Relaxed structures: Sc2RhIn8

One point defect at a time was put into Sc2RhIn8: In vacancy (site 2 of 3); In interstitial. The perfect cell has 33 atoms. Its lattice was held, and the atoms relaxed.

Sc2RhIn8 (P4/mmm), relaxed in r2SCAN:
{"group": "P4/mmm", "cell": {"a": 4.538, "c": 11.811}, "sites": [["In", "2e", 0, 0.5, 0.5], ["In", "2h", 0.5, 0.5, 0.3095], ["In", "4i", 0, 0.5, 0.1276], ["Rh", "1a", 0, 0, 0], ["Sc", "2g", 0, 0, 0.3119]]}

Sc2RhIn8 (P4/mmm), relaxed in r2SCAN+rVV10:
{"group": "P4/mmm", "cell": {"a": 4.515, "c": 11.755}, "sites": [["In", "2e", 0, 0.5, 0.5], ["In", "2h", 0.5, 0.5, 0.3097], ["In", "4i", 0, 0.5, 0.1279], ["Rh", "1a", 0, 0, 0], ["Sc", "2g", 0, 0, 0.3122]]}

A neutral In vacancy (site 2 of 3) in Sc2RhIn8 (P4/mmm), 33-atom cell, relaxed in r2SCAN:
{"group": "Cmm2", "cell": {"a": 6.418, "b": 19.253, "c": 11.811}, "sites": [["In", "2b", 0, 0.5, 0.6926], ["In", "4c", 0.25, 0.25, 0.1252], ["In", "4c", 0.25, 0.25, 0.501], ["In", "4c", 0.25, 0.25, 0.8706], ["In", "4e", 0, 0.1642, 0.6845], ["In", "4e", 0, 0.1645, 0.3088], ["In", "8f", 0.2372, 0.42, 0.1349], ["In", "8f", 0.2406, 0.4192, 0.4919], ["In", "8f", 0.2476, 0.0831, 0.8766], ["Rh", "2a", 0, 0, 0.005], ["Rh", "4e", 0, 0.3333, 0.9991], ["Sc", "2a", 0, 0, 0.3114], ["Sc", "2a", 0, 0, 0.6886], ["Sc", "4e", 0, 0.3281, 0.3109], ["Sc", "4e", 0, 0.3343, 0.6891]]}

A neutral In vacancy (site 2 of 3) in Sc2RhIn8 (P4/mmm), 33-atom cell, relaxed in PBEsol:
{"group": "Cmm2", "cell": {"a": 6.373, "b": 19.12, "c": 11.704}, "sites": [["In", "2b", 0, 0.5, 0.6915], ["In", "4c", 0.25, 0.25, 0.126], ["In", "4c", 0.25, 0.25, 0.5011], ["In", "4c", 0.25, 0.25, 0.8698], ["In", "4e", 0, 0.164, 0.6837], ["In", "4e", 0, 0.1648, 0.3097], ["In", "8f", 0.2374, 0.4199, 0.1361], ["In", "8f", 0.2406, 0.4193, 0.4912], ["In", "8f", 0.2476, 0.083, 0.876], ["Rh", "2a", 0, 0, 0.0058], ["Rh", "4e", 0, 0.3334, 0.9994], ["Sc", "2a", 0, 0, 0.3111], ["Sc", "2a", 0, 0, 0.6884], ["Sc", "4e", 0, 0.328, 0.3108], ["Sc", "4e", 0, 0.3343, 0.6893]]}

A neutral In vacancy (site 2 of 3) in Sc2RhIn8 (P4/mmm), 33-atom cell, relaxed in r2SCAN+rVV10:
{"group": "Cmm2", "cell": {"a": 6.385, "b": 19.156, "c": 11.755}, "sites": [["In", "2b", 0, 0.5, 0.6925], ["In", "4c", 0.25, 0.25, 0.1256], ["In", "4c", 0.25, 0.25, 0.5009], ["In", "4c", 0.25, 0.25, 0.8703], ["In", "4e", 0, 0.1642, 0.6844], ["In", "4e", 0, 0.1646, 0.3089], ["In", "8f", 0.2371, 0.42, 0.1353], ["In", "8f", 0.2406, 0.4193, 0.4919], ["In", "8f", 0.2475, 0.0831, 0.8762], ["Rh", "2a", 0, 0, 0.0052], ["Rh", "4e", 0, 0.3333, 0.9991], ["Sc", "2a", 0, 0, 0.3116], ["Sc", "2a", 0, 0, 0.688], ["Sc", "4e", 0, 0.3283, 0.3112], ["Sc", "4e", 0, 0.3342, 0.6888]]}

A neutral In interstitial in Sc2RhIn8 (P4/mmm), 33-atom cell, relaxed in r2SCAN:
{"group": "Cmmm", "cell": {"a": 6.418, "b": 19.253, "c": 11.811}, "sites": [["In", "2b", 0, 0.5, 0], ["In", "4f", 0.25, 0.25, 0.5], ["In", "4l", 0, 0.5, 0.3054], ["In", "8m", 0.25, 0.25, 0.1274], ["In", "8n", 0, 0.17, 0.3183], ["In", "8q", 0.2476, 0.4173, 0.5], ["In", "16r", 0.2337, 0.089, 0.1371], ["Rh", "2a", 0, 0, 0], ["Rh", "4i", 0, 0.336, 0], ["Sc", "4k", 0, 0, 0.3174], ["Sc", "8n", 0, 0.3332, 0.3151]]}

A neutral In interstitial in Sc2RhIn8 (P4/mmm), 33-atom cell, relaxed in PBEsol:
{"group": "Cmmm", "cell": {"a": 6.373, "b": 19.12, "c": 11.704}, "sites": [["In", "2b", 0, 0.5, 0], ["In", "4f", 0.25, 0.25, 0.5], ["In", "4l", 0, 0.5, 0.3061], ["In", "8m", 0.25, 0.25, 0.1279], ["In", "8n", 0, 0.17, 0.3195], ["In", "8q", 0.2474, 0.4175, 0.5], ["In", "16r", 0.2331, 0.0892, 0.1379], ["Rh", "2a", 0, 0, 0], ["Rh", "4i", 0, 0.3364, 0], ["Sc", "4k", 0, 0, 0.3167], ["Sc", "8n", 0, 0.3331, 0.3147]]}

A neutral In interstitial in Sc2RhIn8 (P4/mmm), 33-atom cell, relaxed in r2SCAN+rVV10:
{"group": "Cmmm", "cell": {"a": 6.385, "b": 19.156, "c": 11.755}, "sites": [["In", "2b", 0, 0.5, 0], ["In", "4f", 0.25, 0.25, 0.5], ["In", "4l", 0, 0.5, 0.3055], ["In", "8m", 0.25, 0.25, 0.1275], ["In", "8n", 0, 0.17, 0.3184], ["In", "8q", 0.2475, 0.4173, 0.5], ["In", "16r", 0.2335, 0.089, 0.1374], ["Rh", "2a", 0, 0, 0], ["Rh", "4i", 0, 0.3363, 0], ["Sc", "4k", 0, 0, 0.3176], ["Sc", "8n", 0, 0.3331, 0.3152]]}
